Relaxed crystal structures

PrIF2 (R-3m), relaxed in r2SCAN+rVV10:
{"group": "R-3m", "cell": {"a": 4.158, "c": 34.422}, "sites": [["Pr", "6c", 0, 0, 0.1163], ["I", "6c", 0, 0, 0.2829], ["F", "6c", 0, 0, 0.1858], ["F", "6c", 0, 0, 0.4549]]}

Pr2TeF4 (R-3m), relaxed in r2SCAN+rVV10:
{"group": "R-3m", "cell": {"a": 4.162, "c": 24.17}, "sites": [["Te", "3a", 0, 0, 0], ["Pr", "6c", 0, 0, 0.2382], ["F", "6c", 0, 0, 0.1392], ["F", "6c", 0, 0, 0.4359]]}

LaPrF6 (P321), relaxed in r2SCAN+rVV10:
{"group": "P321", "cell": {"a": 7.101, "c": 7.29}, "sites": [["La", "3e", 0.659, 0, 0], ["Pr", "3f", 0.344, 0, 0.5], ["F", "6g", 0.3629, 0.0533, 0.8297], ["F", "6g", 0.6263, 0.9397, 0.6661], ["F", "2d", "1/3", "2/3", 0.9331], ["F", "2d", "1/3", "2/3", 0.4258], ["F", "1a", 0, 0, 0], ["F", "1b", 0, 0, 0.5]]}

CsPrF4 (R-3m), relaxed in r2SCAN+rVV10:
{"group": "R-3m", "cell": {"a": 4.194, "c": 23.495}, "sites": [["Pr", "3a", 0, 0, 0], ["Cs", "3b", 0, 0, 0.5], ["F", "6c", 0, 0, 0.097], ["F", "6c", 0, 0, 0.3532]]}

YIF2 (P-3m1), relaxed in r2SCAN+rVV10:
{"group": "P-3m1", "cell": {"a": 4.004, "c": 6.01}, "sites": [["Y", "1a", 0, 0, 0], ["I", "1b", 0, 0, 0.5], ["F", "2d", "1/3", "2/3", 0.0514]]}

PrIF2 (P-3m1), relaxed in r2SCAN+rVV10:
{"group": "P-3m1", "cell": {"a": 4.19, "c": 6.259}, "sites": [["Pr", "1a", 0, 0, 0], ["I", "1b", 0, 0, 0.5], ["F", "2d", "1/3", "2/3", 0.0498]]}

CsPrF4 (Pnma), relaxed in r2SCAN+rVV10:
{"group": "Pnma", "cell": {"a": 6.535, "b": 3.809, "c": 16.71}, "sites": [["Cs", "4c", 0.228, 0.25, 0.199], ["Pr", "4c", 0.2527, 0.25, 0.947], ["F", "4c", 0.106, 0.25, 0.8214], ["F", "4c", 0.1138, 0.25, 0.378], ["F", "4c", 0.1313, 0.25, 0.5371], ["F", "4c", 0.4948, 0.25, 0.4478]]}

RbPrF4 (Pnma), relaxed in r2SCAN+rVV10:
{"group": "Pnma", "cell": {"a": 6.373, "b": 3.782, "c": 15.979}, "sites": [["Rb", "4c", 0.2242, 0.25, 0.2014], ["Pr", "4c", 0.2521, 0.25, 0.9425], ["F", "4c", 0.0959, 0.25, 0.8116], ["F", "4c", 0.107, 0.25, 0.3704], ["F", "4c", 0.1352, 0.25, 0.5377], ["F", "4c", 0.5001, 0.25, 0.4438]]}

TlPrF4 (Pnma), relaxed in r2SCAN:
{"group": "Pnma", "cell": {"a": 6.343, "b": 3.792, "c": 16.443}, "sites": [["Tl", "4c", 0.2138, 0.25, 0.203], ["Pr", "4c", 0.253, 0.25, 0.9433], ["F", "4c", 0.0903, 0.25, 0.8156], ["F", "4c", 0.1076, 0.25, 0.3714], ["F", "4c", 0.1342, 0.25, 0.5336], ["F", "4c", 0.5024, 0.25, 0.4445]]}

FrPrF4 (Pnma), relaxed in r2SCAN+rVV10:
{"group": "Pnma", "cell": {"a": 6.597, "b": 3.828, "c": 17.049}, "sites": [["Fr", "4c", 0.2297, 0.25, 0.1972], ["Pr", "4c", 0.2529, 0.25, 0.9486], ["F", "4c", 0.1098, 0.25, 0.8254], ["F", "4c", 0.1166, 0.25, 0.3813], ["F", "4c", 0.1297, 0.25, 0.5367], ["F", "4c", 0.493, 0.25, 0.4495]]}

BiIF2 (P3m1), relaxed in r2SCAN+rVV10:
{"group": "P3m1", "cell": {"a": 4.171, "c": 6.127}, "sites": [["Bi", "1a", 0, 0, 0], ["I", "1a", 0, 0, 0.4727], ["F", "1b", "1/3", "2/3", 0.0358], ["F", "1c", "2/3", "1/3", 0.9533]]}

BiIF2 (P3m1), relaxed in r2SCAN:
{"group": "P3m1", "cell": {"a": 4.198, "c": 6.243}, "sites": [["Bi", "1a", 0, 0, 0], ["I", "1a", 0, 0, 0.458], ["F", "1b", "1/3", "2/3", 0.0277], ["F", "1c", "2/3", "1/3", 0.9577]]}

PrClF2 (P21/m), relaxed in r2SCAN:
{"group": "P2_1/m", "cell": {"a": 6.056, "b": 3.935, "c": 6.685, "beta": 113.36}, "sites": [["Pr", "2e", 0.3209, 0.75, 0.1526], ["Cl", "2e", 0.244, 0.25, 0.4422], ["F", "2e", 0.5629, 0.25, 0.1488], ["F", "2e", 0.1057, 0.25, 0.9455]]}

PrClF2 (P21/m), relaxed in r2SCAN+rVV10:
{"group": "P2_1/m", "cell": {"a": 5.956, "b": 3.919, "c": 6.642, "beta": 113.07}, "sites": [["Pr", "2e", 0.3228, 0.75, 0.1553], ["Cl", "2e", 0.2376, 0.25, 0.4422], ["F", "2e", 0.5686, 0.25, 0.1525], ["F", "2e", 0.1085, 0.25, 0.9444]]}

PrClF2 (R-3m), relaxed in r2SCAN+rVV10:
{"group": "R-3m", "cell": {"a": 4.096, "c": 29.932}, "sites": [["Pr", "6c", 0, 0, 0.1077], ["Cl", "6c", 0, 0, 0.2858], ["F", "6c", 0, 0, 0.187], ["F", "6c", 0, 0, 0.4469]]}

PrClF2 (P-3m1), relaxed in r2SCAN+rVV10:
{"group": "P-3m1", "cell": {"a": 4.099, "c": 9.948}, "sites": [["Pr", "2d", "1/3", "2/3", 0.3227], ["Cl", "2d", "1/3", "2/3", 0.858], ["F", "2d", "1/3", "2/3", 0.5611], ["F", "2c", 0, 0, 0.3403]]}

PrClF2 (Pnma), relaxed in r2SCAN+rVV10:
{"group": "Pnma", "cell": {"a": 12.084, "b": 3.936, "c": 5.918}, "sites": [["Pr", "4c", 0.0792, 0.75, 0.2551], ["Cl", "4c", 0.2225, 0.25, 0.0447], ["F", "4c", 0.077, 0.25, 0.5021], ["F", "4c", 0.9731, 0.25, 0.1332]]}
